Relaxed surfaces of Ti2Ru (I4/mmm)

Miller indices refer to the conventional cell with roughly a = 3.1 Å, c = 9.6 Å. A slab's termination, or an adsorbate's site, needn't be the most stable one. Unless it was free, the lattice is the bulk crystal's, which may come from another functional.

A (110) slab (4 Ru and 8 Ti atoms), relaxed in RPBE:
12
Lattice="4.4009 0 0 -2.2004 4.8676 0 0 0 21.3013" pbc="T T F"
Ti 2.2 1.439 7.421
Ti 0 3.429 7.421
Ru 0 0 7.476
Ru 2.2 0 9.545
Ti 0 1.549 9.535
Ti 2.2 3.318 9.535
Ru 0 0 11.756
Ti 2.2 1.549 11.766
Ti 0 3.318 11.766
Ru 2.2 0 13.825
Ti 0 1.439 13.88
Ti 2.2 3.429 13.88

A (110) slab with CO added as an adsorbate (1 C, 1 O, 12 Ru and 24 Ti atoms), relaxed in RPBE with the first 18 atoms held:
38
Lattice="-6.6013 4.8676 0 -6.6013 -4.8676 0 0 0 21.3013" pbc="T T F"
Ti -11.002 -1.439 6.171
Ti -6.601 -1.439 6.171
Ti -2.2 -1.439 6.171
Ru -8.802 0 6.226
Ru -4.401 0 6.226
Ru 0 0 6.226
Ti -11.002 1.439 6.171
Ti -6.601 1.439 6.171
Ti -2.2 1.439 6.171
Ti -6.601 -3.318 8.285
Ti -8.802 -1.549 8.285
Ti -4.401 -1.549 8.285
Ru -11.002 0 8.295
Ru -6.601 0 8.295
Ru -2.2 0 8.295
Ti -8.802 1.549 8.285
Ti -4.401 1.549 8.285
Ti -6.601 3.318 8.285
Ti -2.207 1.581 10.43
Ru -6.615 -4.842 10.501
Ti -11.05 -1.539 10.516
Ti -6.572 -1.541 10.5
Ru -8.807 -0.047 10.495
Ru -4.378 0.012 10.502
Ti -10.99 1.515 10.513
Ti -6.618 1.521 10.533
Ti -2.171 -1.563 10.611
Ti -6.5 -3.375 12.639
Ti -8.82 -1.529 12.64
Ti -4.328 -1.457 12.626
Ru -11.022 -0.079 12.586
Ru -6.562 -0.134 12.568
Ru -2.145 0.416 12.604
Ti -4.485 1.472 12.621
Ti -8.781 1.295 12.744
Ti -6.671 3.393 12.736
C -2.305 -1.51 13.206
O -8.02 2.687 14.057

A (110) slab (12 Ru and 24 Ti atoms), relaxed in RPBE with the first 18 atoms held:
36
Lattice="-6.6013 4.8676 0 -6.6013 -4.8676 0 0 0 21.3013" pbc="T T F"
Ti -11.002 -1.439 6.171
Ti -6.601 -1.439 6.171
Ti -2.2 -1.439 6.171
Ru -8.802 0 6.226
Ru -4.401 0 6.226
Ru 0 0 6.226
Ti -11.002 1.439 6.171
Ti -6.601 1.439 6.171
Ti -2.2 1.439 6.171
Ti -6.601 -3.318 8.285
Ti -8.802 -1.549 8.285
Ti -4.401 -1.549 8.285
Ru -11.002 0 8.295
Ru -6.601 0 8.295
Ru -2.2 0 8.295
Ti -8.802 1.549 8.285
Ti -4.401 1.549 8.285
Ti -6.601 3.318 8.285
Ru -6.601 -4.867 10.508
Ti -11.001 -1.549 10.517
Ti -6.602 -1.549 10.518
Ti -2.201 -1.548 10.516
Ru -8.801 0 10.507
Ru -4.402 0.002 10.508
Ti -11.002 1.55 10.517
Ti -6.602 1.551 10.518
Ti -2.2 1.55 10.517
Ti -6.601 -3.429 12.634
Ti -8.801 -1.436 12.632
Ti -4.402 -1.437 12.632
Ru -11.001 0.004 12.577
Ru -6.601 0.002 12.579
Ru -2.2 0.002 12.578
Ti -8.801 1.442 12.63
Ti -4.403 1.439 12.634
Ti -6.602 3.431 12.632
